Relaxed structures: amorphous SiO2/HfO2 with an oxide layer of 75% Nb and 25% Ce

Each slab has the added oxide between SiO2 below and HfO2 above. Learned potentials melted, quenched and relaxed it. DFT then relaxed only its middle, for up to 12 steps.

A slab (Ce2Hf24Nb6O115Si24), relaxed in r2SCAN:
171
Lattice="10.5 0 0 0 10.5 0 0 0 30" pbc="T T F"
O 4.05 3.231 5.376
O 6.595 4.036 5.449
O 1.349 4.02 5.629
O 7.47 6.649 5.639
O 6.12 1.372 5.786
O 5.039 7.69 5.794
O 3.249 5.728 5.859
Si 5.555 2.891 5.961
O 9.084 4.483 6.047
O 6.96 9.418 5.996
Si 2.902 4.169 6.109
Si 7.578 5.099 6.213
Si 6.583 7.89 6.275
O 8.576 0.774 6.467
Si 0.034 3.964 6.613
Si 3.808 7.034 6.623
Si 7.029 0.372 6.722
O 2.605 8.134 6.733
O 0.008 2.388 7.001
O 0.534 10.145 6.965
Si 9.966 0.881 7.277
O 5.448 2.96 7.567
Si 1.488 8.949 7.619
O 2.979 3.756 7.7
O 6.995 5.216 7.748
O 0.316 5.029 7.804
O 6.71 7.757 7.9
O 4.504 6.445 7.997
O 0.514 7.755 8.175
O 6.599 0.377 8.346
Si 4.164 3.02 8.524
Si 6.077 6.374 8.467
O 2.411 9.719 8.704
O 9.461 0.794 8.807
Si 0.559 6.25 8.815
O 3.743 1.508 8.932
Si 2.623 0.56 9.582
O 1.286 1.455 9.619
O 1.845 6.114 9.725
O 4.67 3.727 9.871
O 9.816 6.095 9.86
Si 6.759 0.703 9.995
O 6.295 5.959 10.027
Si 10.343 0.994 10.142
O 7.208 2.257 10.22
Si 5.139 4.973 10.729
O 8.433 8.04 10.841
O 10.369 10.019 10.806
O 5.427 0.522 10.911
O 3.967 5.994 10.854
O 7.858 10.435 10.916
O 9.77 2.223 11.031
O 2.94 0.189 11.099
O 8.258 4.36 11.248
Si 2.467 6.387 11.184
Nb 8.617 6.207 11.291
Si 8.237 2.753 11.38
Si 9.004 9.419 11.471
O 2.675 7.941 11.594
Si 4.252 0.367 12.021
O 5.581 4.619 12.223
O 1.827 5.625 12.448
O 9.663 6.466 12.781
O 7.145 6.591 12.818
O 8.16 2.392 12.935
O 4.415 9.476 12.851
Si 3.468 8.185 13.005
O 9.372 9.169 13.034
O 0.636 0.672 13.135
O 3.991 1.565 13.084
Si 5.755 5.873 13.244
O 4.476 6.901 13.364
Ce 10.186 2.379 13.826
O 1.886 2.999 14.075
O 2.276 8.241 14.106
Nb 8.661 7.53 14.223
Si 3.009 1.872 14.387
O 7.201 8.724 14.398
Ce 1.325 5.904 14.55
Hf 0.75 9.81 14.562
O 10.186 4.589 14.662
O 5.83 5.169 14.703
O 2.402 0.443 14.978
O 10.329 7.88 15.024
O 9.758 0.637 15.282
O 5.276 10.325 15.46
O 8.243 6.299 15.579
O 3.915 2.249 15.719
Si 6.285 9.09 15.672
O 3.096 5.714 15.86
O 5.33 7.768 15.943
Nb 4.879 5.984 16.098
O 9.117 2.825 16.479
Hf 9.306 4.837 16.558
Nb 4.158 0.616 16.775
O 1.095 2.434 16.935
O 7.236 9.396 16.885
O 0.549 5.59 17.006
O 0.563 10.094 17.013
Nb 9.968 1.192 17.121
O 3.145 9.719 17.331
O 5.602 5.303 17.63
O 5.482 0.638 18.176
O 8.568 0.629 18.396
O 8.328 4.998 18.385
O 3.178 1.482 18.476
Nb 1.804 2.822 18.601
O 2.899 4.441 18.553
O 0.342 7.809 18.596
O 2.792 7.633 18.737
O 5.6 8.005 18.692
Hf 1.583 9.376 18.683
O 8.093 7.905 18.812
Hf 6.854 9.662 18.829
Hf 1.399 6.075 18.945
Hf 6.791 6.355 18.976
O 0.458 1.346 19.062
O 0.412 4.035 19.257
Hf 4.307 1.039 20.158
O 5.257 2.776 20.232
Hf 9.207 4.515 20.196
Hf 4.174 7.998 20.153
Hf 9.512 7.956 20.189
Hf 9.402 0.812 20.251
Hf 4.093 4.393 20.262
O 5.258 6.068 20.283
O 0.124 9.645 20.284
O 10.477 6.173 20.422
O 2.821 9.716 20.434
O 5.366 9.802 20.381
O 2.652 2.702 20.629
O 8.494 2.656 20.595
O 8.053 9.757 20.621
O 2.696 6.045 20.688
O 7.919 6.107 20.693
O 3.918 0.927 22.311
O 9.167 0.928 22.304
O 3.916 4.424 22.312
O 9.165 4.425 22.306
O 3.913 7.922 22.305
O 9.163 7.923 22.3
O 1.388 0.927 22.505
O 6.635 0.923 22.502
O 1.385 4.425 22.506
O 6.634 4.422 22.504
O 1.382 7.925 22.494
O 6.633 7.924 22.494
Hf 2.502 2.676 22.796
Hf 7.751 2.674 22.789
Hf 2.499 6.176 22.789
Hf 7.749 6.174 22.783
Hf 2.499 9.674 22.787
Hf 7.749 9.673 22.781
Hf 5.164 0.921 23.896
Hf 10.413 0.923 23.892
Hf 5.163 4.423 23.897
Hf 10.41 4.424 23.895
Hf 5.162 7.921 23.889
Hf 10.41 7.924 23.887
O 1.056 2.675 24.319
O 3.865 2.677 24.275
O 6.308 2.671 24.315
O 9.114 2.676 24.266
O 1.055 6.177 24.313
O 3.863 6.177 24.267
O 6.307 6.175 24.311
O 9.112 6.179 24.262
O 1.057 9.671 24.311
O 3.865 9.672 24.262
O 6.308 9.67 24.311
O 9.114 9.675 24.257

A slab (Ce2Hf24Nb6O115Si24), relaxed in r2SCAN:
171
Lattice="10.5 0 0 0 10.5 0 0 0 30" pbc="T T F"
O 5.556 5.339 5.413
O 2.915 6.08 5.44
O 4.749 7.971 5.534
O 3.831 10.454 5.453
O 6.627 9.704 5.557
O 1.243 9.675 5.688
Si 4.431 6.442 5.919
O 7.293 3.114 5.966
O 9.223 9.119 5.956
Si 5.069 9.499 5.993
O 1.045 4.351 6.074
O 0.517 7.113 6.072
Si 2.395 0.167 6.251
O 1.891 1.73 6.306
Si 1.555 5.878 6.33
O 9.864 2.401 6.377
Si 6.113 4.17 6.412
Si 0.204 8.68 6.464
Si 7.862 9.688 6.634
Si 0.844 2.901 6.811
Si 8.362 2.306 6.943
O 4.822 3.277 6.884
O 8.015 0.734 7.122
O 4.457 6.346 7.533
O 5.171 9.845 7.592
O 2.683 10.059 7.738
O 6.718 4.893 7.751
O 7.599 8.615 7.849
O 1.917 5.953 7.911
O 0.293 8.938 8.071
O 8.348 3.036 8.414
O 0.941 3.118 8.424
Si 4.509 2.993 8.464
Si 3.371 5.82 8.596
Si 4.021 10.445 8.573
O 3.85 1.557 8.663
Si 7.117 3.914 8.994
O 3.652 4.265 9.013
O 9.056 7.093 9.13
O 5.889 2.916 9.289
Si 7.682 8.012 9.334
Si 0.533 9.02 9.667
O 3.513 6.708 9.937
Si 0.58 3.421 9.958
O 0.282 5.006 9.965
O 1.781 9.924 10.082
O 4.289 9.918 10.064
Si 10.097 6.427 10.207
O 6.783 6.976 10.248
O 7.471 9.354 10.247
O 0.768 7.535 10.279
O 7.485 4.558 10.421
O 9.89 9.718 10.547
O 9.789 2.662 10.57
O 1.808 2.921 10.912
Si 3.03 9.877 11.09
Si 7.525 5.934 11.29
Si 8.513 9.815 11.379
O 9.126 6.294 11.497
Si 3.395 6.933 11.528
O 8.371 0.845 11.877
O 3.134 8.501 11.903
O 2.887 0.677 12.025
Si 9.453 2.031 12.018
O 2.105 6.096 12.107
Si 1.895 1.946 12.218
O 4.601 6.417 12.443
O 0.375 1.482 12.605
O 8.392 8.845 12.667
O 7.127 5.881 12.854
O 8.828 3.156 13.011
O 2.52 2.746 13.457
O 0.06 7.399 13.579
Nb 1.484 6.35 13.843
O 6.108 3.925 14.108
O 0.722 4.629 14.238
Nb 8.602 7.663 14.174
Nb 7.935 4.223 14.29
Ce 5.132 5.835 14.437
Si 2.029 3.703 14.655
O 8.828 5.85 14.731
O 3.104 4.915 14.78
O 2.612 7.507 14.831
O 6.751 7.833 14.926
O 9.349 8.639 15.501
O 1.651 2.843 15.942
O 8.098 3.402 15.943
O 6.556 5.544 16.168
Hf 3.182 8.49 16.496
O 4.901 9.399 16.57
O 2.387 10.286 16.765
O 4.601 6.95 16.922
Nb 6.383 7.934 16.866
O 10.113 0.299 17.015
O 7.371 9.683 17.027
Hf 1.329 1.374 17.169
O 5.151 3.282 17.158
Nb 6.783 3.993 17.354
O 8.129 7.31 17.408
Nb 9.146 9.291 17.419
O 0.289 8.156 18.399
O 7.667 2.569 18.504
O 3.017 8.337 18.526
O 2.791 1.79 18.569
O 8.113 5.043 18.733
O 0.246 2.008 18.811
O 5.59 5.045 18.846
Ce 4.279 10.354 18.825
O 3.01 5.087 18.868
O 5.825 8.299 18.856
O 0.116 5.098 18.999
O 5.328 1.635 19.082
Hf 9.319 6.8 19.148
Hf 4.112 3.362 19.171
Hf 4.184 6.738 19.192
O 8.657 8.87 19.25
Hf 9.39 3.455 19.338
Hf 1.335 8.62 20.244
O 2.619 10.305 20.23
Hf 1.443 1.548 20.442
Hf 6.825 1.766 20.446
Hf 1.579 5.115 20.426
Hf 6.785 5.169 20.51
O 2.6 6.931 20.543
Hf 7.025 8.868 20.51
O 7.866 0.175 20.637
O 2.643 3.303 20.622
O 7.877 6.881 20.588
O 7.998 3.449 20.847
O 0.078 6.957 20.836
O 5.365 10.195 20.808
O 0.143 3.356 20.944
O 5.354 3.465 20.862
O 5.291 6.689 20.887
O 0.261 10.342 20.871
O 1.264 1.624 22.538
O 6.514 1.624 22.536
O 1.265 5.124 22.541
O 6.515 5.125 22.538
O 1.268 8.619 22.543
O 6.516 8.622 22.539
O 3.987 1.632 22.732
O 9.237 1.623 22.73
O 3.986 5.135 22.734
O 9.238 5.127 22.734
O 3.987 8.629 22.734
O 9.239 8.623 22.734
Hf 5.102 3.383 23.02
Hf 10.352 3.375 23.021
Hf 5.105 6.881 23.023
Hf 10.356 6.875 23.026
Hf 5.102 10.38 23.02
Hf 10.353 10.374 23.021
Hf 2.517 1.63 24.122
Hf 7.765 1.623 24.121
Hf 2.517 5.131 24.126
Hf 7.768 5.125 24.123
Hf 2.52 8.628 24.127
Hf 7.768 8.623 24.123
O 1.221 3.38 24.496
O 3.663 3.382 24.546
O 6.471 3.378 24.494
O 8.912 3.372 24.544
O 1.226 6.875 24.502
O 6.475 6.876 24.497
O 1.222 10.38 24.496
O 3.663 10.382 24.545
O 6.47 10.378 24.495
O 8.912 10.374 24.545
O 3.669 6.882 24.553
O 8.917 6.876 24.551

A slab (Ce2Hf24Nb6O115Si24), relaxed in r2SCAN:
171
Lattice="10.5 0 0 0 10.5 0 0 0 30" pbc="T T F"
O 7.792 6.409 5.431
O 9.318 0.576 5.545
O 5.131 6.697 5.539
O 4.4 3.028 5.622
O 6.5 4.325 5.584
O 0.735 9.336 5.569
O 9.634 3.344 5.715
O 1.735 3.892 5.806
O 2.828 7.731 5.828
O 7.236 1.981 5.87
O 10.344 5.91 5.922
Si 6.416 5.857 6.006
Si 8.843 1.992 6.205
Si 5.953 2.95 6.186
O 9.013 8.357 6.185
Si 0.259 4.372 6.326
Si 9.833 9.723 6.281
Si 9.035 6.769 6.387
Si 2.049 9.017 6.426
Si 3.193 3.701 6.535
O 2.794 10.474 6.534
Si 3.943 6.858 6.642
O 3.531 5.275 7.016
O 6.294 5.914 7.635
O 3.059 2.506 7.657
O 9.304 1.963 7.774
O 5.747 2.725 7.775
Si 2.815 0.906 7.886
O 4.352 7.884 7.878
O 1.593 8.544 7.909
O 9.842 10.011 7.881
O 0.318 4.396 7.953
O 8.743 6.346 7.959
Si 10.226 0.905 8.608
O 1.346 0.961 8.577
Si 7.461 5.685 8.737
O 3.918 0.04 8.772
O 7.516 4.09 9.054
Si 4.361 8.987 9.103
Si 6.333 3.013 9.27
O 1.592 6.358 9.305
Si 0.724 4.956 9.395
Si 1.731 7.972 9.412
O 5.821 9.062 9.804
O 3.201 8.326 10.046
O 9.567 0.979 10.117
O 7.082 1.836 10.079
O 5.076 3.565 10.1
O 1.755 3.944 10.085
O 6.885 6.377 10.064
O 9.844 5.233 10.226
O 8.518 8.588 10.272
O 0.635 8.68 10.316
Ce 3.561 4.789 10.913
Si 7.046 8.947 10.868
Si 8.23 1.221 11.057
Si 9.844 8.586 11.259
O 7.362 10.377 11.605
Si 6.633 6.279 11.681
Si 9.506 5.626 11.761
O 9.867 7.157 12.035
O 5.231 5.672 12.12
O 2.08 5.943 12.114
O 6.717 7.872 12.052
O 7.93 5.396 12.208
O 9.808 9.75 12.343
O 8.566 1.83 12.532
O 2.868 3.562 12.74
O 10.291 4.603 12.718
Nb 1.743 4.738 13.47
Hf 8.546 10.29 13.794
O 6.665 9.758 14.239
Ce 8.842 3.571 14.375
O 2.827 5.719 14.75
O 9.22 8.664 14.738
O 6.917 3.245 14.901
O 0.553 3.952 14.889
O 4.752 7.578 14.97
O 8.97 1.182 15.223
Si 4.307 6.085 15.188
O 3.568 10.28 15.304
O 9.003 5.92 15.452
Nb 5.296 9.498 15.458
Si 9.556 7.457 15.749
O 3.641 2.458 15.772
O 5.128 4.928 15.821
O 5.759 0.964 16.071
Nb 5.471 2.796 16.139
O 0.607 7.029 16.07
O 1.028 1.405 16.25
Nb 2.723 0.952 16.595
Hf 0.361 5.104 16.577
O 9.386 3.508 16.873
Hf 9.639 1.456 17.102
O 5.668 8.939 17.126
O 2.045 4.334 17.211
O 9.037 8.1 17.203
O 2.115 9.685 17.41
O 5.638 3.015 17.954
O 3.128 1.706 18.416
O 10.094 10.422 18.385
O 8.161 1.91 18.527
O 10.445 5.21 18.599
O 3.621 7.333 18.719
O 0.33 2.436 18.837
O 7.47 9.957 18.836
O 7.33 7.47 18.942
Nb 9.025 8.773 18.938
Hf 2.146 3.578 18.972
O 0.461 7.958 19.008
Nb 2.295 8.73 18.965
Hf 9.062 3.719 19.117
O 7.162 4.475 19.116
O 3.96 9.798 19.132
O 4.042 4.385 19.17
Hf 5.764 8.886 19.174
Si 5.603 3.846 19.466
Hf 3.793 0.924 20.295
Hf 0.274 0.968 20.309
Hf 7.511 0.968 20.27
Hf 0.318 6.355 20.323
O 1.907 10.259 20.274
O 1.953 5.098 20.353
Hf 3.785 6.141 20.373
Hf 7.341 6.157 20.415
O 5.577 2.511 20.497
O 5.724 10.495 20.546
O 5.59 5.093 20.721
O 9.118 5.141 20.657
O 9.094 7.677 20.691
O 9.145 10.312 20.673
O 2.163 2.298 20.782
O 9.085 2.44 20.802
O 2.168 7.586 20.819
O 5.498 7.614 20.773
O 0.346 1.267 22.439
O 3.843 1.268 22.439
O 7.344 1.269 22.44
O 0.346 6.519 22.431
O 3.846 6.52 22.43
O 7.347 6.52 22.432
O 0.346 3.794 22.629
O 3.843 3.794 22.626
O 7.344 3.796 22.628
O 0.345 9.046 22.628
O 3.851 9.047 22.627
O 7.349 9.049 22.625
Hf 2.094 2.677 22.921
Hf 5.593 2.68 22.918
Hf 9.094 2.679 22.92
Hf 2.098 7.931 22.911
Hf 5.599 7.931 22.912
Hf 9.096 7.931 22.914
Hf 0.346 0.014 24.022
Hf 3.848 0.015 24.021
Hf 7.347 0.015 24.022
Hf 0.347 5.267 24.016
Hf 3.845 5.267 24.014
Hf 7.346 5.268 24.016
O 2.093 1.308 24.397
O 5.591 1.312 24.394
O 9.098 1.31 24.394
O 2.096 4.118 24.445
O 5.593 4.122 24.44
O 9.095 4.12 24.443
O 2.094 6.56 24.384
O 5.596 6.563 24.386
O 9.098 6.561 24.388
O 2.099 9.365 24.441
O 5.601 9.368 24.443
O 9.094 9.366 24.446

A slab (Ce2Hf24Nb6O115Si24), relaxed in r2SCAN:
171
Lattice="10.5 0 0 0 10.5 0 0 0 30" pbc="T T F"
O 3.676 7.601 5.472
O 3.082 10.198 5.606
O 5.307 5.463 5.687
O 2.122 2.226 5.768
O 2.661 4.949 5.762
O 0.123 4.007 5.964
O 5.762 9.239 5.979
Si 3.829 6.07 6.069
O 0.396 0.261 6.197
O 7.866 4.524 6.221
O 7.292 7.121 6.212
Si 4.127 9.036 6.151
Si 1.979 0.696 6.344
O 8.884 2.026 6.322
Si 1.704 3.715 6.325
O 8.358 9.813 6.276
Si 9.169 3.607 6.646
Si 6.698 5.622 6.568
Si 7.172 8.71 6.645
Si 9.377 0.523 6.774
O 3.804 6.419 7.652
O 4.008 9.13 7.768
O 2.336 0.606 7.939
O 1.901 3.538 7.928
O 6.119 5.39 8.12
O 9.402 3.874 8.231
O 7.287 8.563 8.278
O 9.405 0.626 8.401
O 8.967 6.445 8.515
Si 4.685 5.792 8.843
Si 3.455 10.267 8.763
Si 9.754 5.168 9.136
O 0.86 5.498 9.188
Si 8.414 7.812 9.189
O 4.608 0.813 9.286
Si 2.035 4.361 9.304
O 3.618 4.736 9.496
O 9.484 8.925 9.663
Si 9.098 0.004 9.863
O 5.083 6.808 10.036
O 7.54 0.173 10.317
O 2.95 10.043 10.314
O 1.613 3.478 10.579
O 9.241 4.896 10.622
O 7.855 7.132 10.63
Si 4.075 0.664 10.808
O 9.886 0.668 11.105
O 3.043 7.671 11.384
O 3.567 2.01 11.468
Si 4.54 7.076 11.54
Si 8.284 5.825 11.554
O 5.254 0.128 11.734
Si 6.831 0.508 11.734
Si 2.234 2.808 11.899
O 6.988 2.087 12.043
O 7.076 4.779 11.986
O 4.386 5.698 12.339
O 1.055 9.608 12.283
O 5.557 8.014 12.39
Si 0.254 0.502 12.472
O 1.219 1.774 12.54
Nb 1.781 7.925 12.796
Si 6.79 3.462 12.883
O 1.211 6.179 12.884
O 9.043 6.228 12.89
O 7.321 9.986 12.905
O 2.664 3.838 13.044
O 5.255 3.59 13.5
Si 3.979 4.652 13.468
Si 6.381 8.8 13.526
O 10.045 0.513 13.937
O 3.2 8.182 13.96
O 7.569 3.306 14.29
O 10.161 3.972 14.281
Nb 10.352 5.8 14.347
O 0.273 8.046 14.283
O 7.371 7.849 14.352
O 5.454 9.459 14.749
O 3.865 5.214 14.955
Hf 10.464 9.541 15.438
Ce 9.322 2.433 15.568
O 9.001 6.294 15.649
Nb 3.545 9.128 15.619
O 1.972 10.094 15.558
O 1.16 5.681 15.727
Si 7.554 6.97 15.712
O 6.399 5.879 15.868
Ce 5.93 3.825 15.972
O 8.483 10.424 15.973
O 6.02 1.324 16.103
O 3.284 7.524 16.517
Nb 6.645 10.218 16.46
Hf 2.802 5.434 16.746
O 0.405 2.516 16.827
O 3.927 3.575 16.857
O 7.397 8.075 16.928
O 7.695 3.16 16.952
O 0.232 8.55 17.084
O 4.585 9.558 17.168
O 4.089 5.872 18.364
O 1.851 6.881 18.446
O 6.807 10.135 18.365
O 2.029 4.31 18.483
O 9.228 6.994 18.65
Hf 3.757 7.993 18.584
O 9.17 1.714 18.652
O 5.988 4.379 18.685
Hf 4.032 3.286 18.816
O 9.336 4.209 18.765
O 2.143 9.34 18.752
Hf 0.45 2.919 18.863
Nb 0.428 8.215 18.94
O 9.242 9.402 18.87
O 5.745 7.735 19.009
Nb 7.678 8.16 18.955
O 2.663 1.845 19.13
O 5.501 1.919 19.094
Hf 7.545 3.008 19.082
Hf 2.187 5.659 20.136
Hf 5.533 5.874 20.07
Hf 2.188 0.253 20.192
Hf 5.935 0.283 20.154
Hf 9.241 0.425 20.195
Hf 9.267 5.57 20.208
O 0.493 1.478 20.337
O 7.477 6.727 20.304
O 0.457 6.84 20.439
O 3.744 7.036 20.48
O 4.09 9.902 20.475
O 7.529 1.506 20.554
O 0.565 4.264 20.64
O 3.955 4.342 20.598
O 7.472 9.393 20.638
O 0.492 9.474 20.609
O 7.625 4.239 20.697
O 2.259 0.18 22.298
O 5.759 0.183 22.293
O 9.25 0.182 22.295
O 2.261 5.432 22.303
O 5.763 5.435 22.305
O 9.252 5.433 22.307
O 2.263 2.903 22.492
O 5.76 2.906 22.497
O 9.258 2.907 22.495
O 2.262 8.153 22.494
O 5.765 8.153 22.497
O 9.261 8.153 22.494
Hf 0.511 4.02 22.784
Hf 4.012 4.02 22.785
Hf 7.509 4.023 22.788
Hf 0.51 9.268 22.78
Hf 4.014 9.267 22.778
Hf 7.511 9.269 22.779
Hf 2.261 1.431 23.882
Hf 5.76 1.429 23.881
Hf 9.257 1.432 23.881
Hf 2.262 6.683 23.886
Hf 5.763 6.682 23.891
Hf 9.26 6.683 23.89
O 0.503 0.136 24.251
O 4.013 0.133 24.251
O 7.506 0.136 24.253
O 0.512 2.576 24.304
O 4.008 2.575 24.311
O 7.509 2.578 24.311
O 0.512 5.386 24.258
O 4.011 5.385 24.26
O 7.508 5.386 24.269
O 0.512 7.829 24.309
O 4.012 7.828 24.309
O 7.514 7.831 24.313

A slab (Ce2Hf24Nb6O115Si24), relaxed in r2SCAN:
171
Lattice="10.5 0 0 0 10.5 0 0 0 30" pbc="T T F"
O 2.317 4.683 5.287
O 10.159 4.002 5.449
O 4.77 3.497 5.48
O 4.715 6.122 5.557
O 7.372 3.883 5.839
Si 3.841 4.795 5.879
O 1.594 2.268 6.061
Si 1.159 3.825 6.075
O 6.919 7.622 6.091
O 6.469 1.469 6.312
O 2.811 0.039 6.433
Si 6.066 3.047 6.363
Si 8.874 3.632 6.401
O 8.157 9.908 6.434
Si 5.41 7.195 6.567
O 4.389 8.449 6.635
O 8.982 2.022 6.694
O 9.612 7.793 6.848
Si 7.846 0.887 6.99
Si 8.081 8.376 6.975
Si 2.26 1.358 7.209
Si 3.17 9.232 7.326
O 3.602 4.779 7.478
O 1.856 8.238 7.493
O 1.033 4.197 7.662
O 8.996 4.578 7.723
O 5.712 3.369 7.935
O 3.384 2.216 8.022
Si 0.318 7.854 7.968
O 5.585 6.609 8.082
O 1.217 0.791 8.312
Si 4.162 3.597 8.421
O 7.567 8.204 8.534
O 7.768 0.681 8.575
Si 10.361 4.846 8.576
O 0.245 6.421 8.742
O 3.718 9.927 8.703
O 10.392 9.069 8.945
Si 6.353 7.434 9.271
Si 0.69 10.333 9.546
O 5.572 0.84 9.689
O 3.933 4.048 9.904
Si 4.717 10.007 9.935
Si 7.119 1.072 9.99
O 10.441 4.057 10.01
O 5.462 8.58 9.987
O 6.776 6.42 10.443
O 10.176 0.649 10.616
O 1.779 9.702 10.553
O 7.313 2.505 10.755
O 7.691 10.39 10.943
O 4.1 10.356 11.366
Si 3.989 4.223 11.503
Ce 0.727 2.948 11.714
Si 9.126 10.327 11.655
O 4.615 5.689 11.841
Si 6.217 6.075 11.935
O 9.617 8.831 11.911
O 4.981 3.06 12.012
O 2.487 4.058 12.038
Si 6.594 3.122 12.123
O 7.002 4.689 12.336
Nb 2.556 9.848 12.319
O 1.766 0.93 12.665
O 10.02 6.417 12.818
O 6.332 7.396 12.86
O 1.489 8.304 12.91
O 8.959 0.589 13.074
Si 10.397 7.974 13.051
O 6.962 2.161 13.348
O 4.04 8.755 13.321
O 0.002 3.873 13.358
O 6.532 9.978 13.51
Si 5.635 8.636 13.704
Si 7.514 0.735 13.885
Si 10.336 5.357 14.039
O 9.97 8.398 14.573
O 4.578 5.232 14.703
Ce 3.295 6.665 14.743
O 1.107 5.976 14.806
O 9.054 5.224 15.016
O 5.516 8.142 15.232
O 7.66 0.831 15.465
O 2.673 0.693 15.851
O 3.254 3.493 15.912
O 2.146 8.125 16.048
O 6.848 4.082 16.241
Nb 0.351 8.075 16.256
Hf 4.79 4.41 16.741
Nb 8.191 5.227 16.703
O 4.224 6.358 16.947
Nb 2.717 2.008 16.963
O 10.092 6.592 17.136
O 7.185 6.708 17.058
Hf 6.77 1.143 17.201
O 5.15 2.321 17.243
Hf 5.489 7.857 17.228
O 0.933 2.495 17.342
O 10.345 9.541 17.301
O 5.678 9.964 17.378
O 8.96 4.473 18.313
O 8.374 1.545 18.397
O 3.543 4.014 18.535
O 3.904 8.46 18.696
O 3.404 1.12 18.803
O 6.146 4.318 18.858
Hf 10.257 2.869 18.955
O 1.143 7.99 18.97
O 0.91 4.596 19.063
O 6.342 8.264 19.06
O 0.504 0.899 19.241
Hf 10.337 6.297 19.231
O 9.127 8.062 19.163
O 6.074 1.016 19.289
Nb 10.375 9.566 19.288
Hf 4.9 2.769 19.39
Nb 5.047 9.778 19.46
Hf 2.467 4.554 20.393
Hf 7.431 4.576 20.41
O 3.547 6.212 20.444
Hf 2.608 7.913 20.437
Hf 2.222 1.081 20.494
Hf 7.76 1.23 20.471
O 8.827 2.926 20.54
O 8.818 6.071 20.501
Hf 7.615 7.899 20.537
O 8.901 10.057 20.486
O 1.016 2.767 20.811
O 3.523 2.776 20.845
O 3.653 9.854 20.765
O 1.065 6.365 20.93
O 1.118 9.669 20.886
O 6.301 2.83 20.985
O 6.406 6.295 20.988
O 6.332 9.703 20.987
O 2.236 1.036 22.591
O 7.488 1.029 22.599
O 2.235 4.537 22.595
O 7.485 4.534 22.598
O 2.23 8.045 22.593
O 7.482 8.034 22.597
O 4.962 1.035 22.792
O 10.211 1.036 22.786
O 4.962 4.536 22.792
O 10.209 4.537 22.787
O 4.957 8.036 22.789
O 10.206 8.038 22.787
Hf 0.827 2.787 23.076
Hf 6.077 2.785 23.085
Hf 0.823 6.289 23.078
Hf 6.074 6.287 23.083
Hf 0.826 9.787 23.075
Hf 6.075 9.785 23.082
Hf 3.49 1.034 24.177
Hf 8.745 1.033 24.178
Hf 3.49 4.535 24.179
Hf 8.742 4.534 24.18
Hf 3.487 8.037 24.177
Hf 8.74 8.036 24.179
O 2.198 2.788 24.548
O 2.195 6.291 24.548
O 2.197 9.792 24.549
O 4.638 2.785 24.605
O 7.451 2.787 24.554
O 9.891 2.784 24.6
O 4.635 6.286 24.605
O 7.448 6.287 24.553
O 9.888 6.286 24.602
O 4.638 9.783 24.605
O 7.448 9.785 24.555
O 9.89 9.786 24.602
